Relaxed crystal structures

LuMgPd (P-62m), relaxed in r2SCAN:
{"group": "P-62m", "cell": {"a": 7.3, "c": 4.01}, "sites": [["Lu", "3f", 0.5888, 0, 0], ["Mg", "3g", 0.2471, 0, 0.5], ["Pd", "1a", 0, 0, 0], ["Pd", "2d", "1/3", "2/3", 0.5]]}

CaLuPd2 (Fm-3m), relaxed in PBEsol:
{"group": "Fm-3m", "cell": {"a": 6.831}, "sites": [["Lu", "4a", 0, 0, 0], ["Ca", "4b", 0.5, 0.5, 0.5], ["Pd", "8c", 0.25, 0.25, 0.25]]}

Lu2Mg3Pd5 (R-3m), relaxed in r2SCAN:
{"group": "R-3m", "cell": {"a": 4.645, "c": 28.374}, "sites": [["Lu", "6c", 0, 0, 0.4006], ["Mg", "3a", 0, 0, 0], ["Mg", "6c", 0, 0, 0.1968], ["Pd", "6c", 0, 0, 0.1013], ["Pd", "6c", 0, 0, 0.299], ["Pd", "3b", 0, 0, 0.5]]}

LuScPd2 (Fm-3m), relaxed in PBEsol:
{"group": "Fm-3m", "cell": {"a": 6.662}, "sites": [["Lu", "4a", 0, 0, 0], ["Sc", "4b", 0.5, 0.5, 0.5], ["Pd", "8c", 0.25, 0.25, 0.25]]}

LuPd2Zn (Fm-3m), relaxed in r2SCAN:
{"group": "Fm-3m", "cell": {"a": 6.472}, "sites": [["Lu", "4a", 0, 0, 0], ["Zn", "4b", 0.5, 0.5, 0.5], ["Pd", "8c", 0.25, 0.25, 0.25]]}

LuMgPd2 (P63/mmc), relaxed in r2SCAN:
{"group": "P6_3/mmc", "cell": {"a": 4.447, "c": 8.808}, "sites": [["Lu", "2c", "1/3", "2/3", 0.25], ["Mg", "2a", 0, 0, 0], ["Pd", "4f", "1/3", "2/3", 0.5881]]}
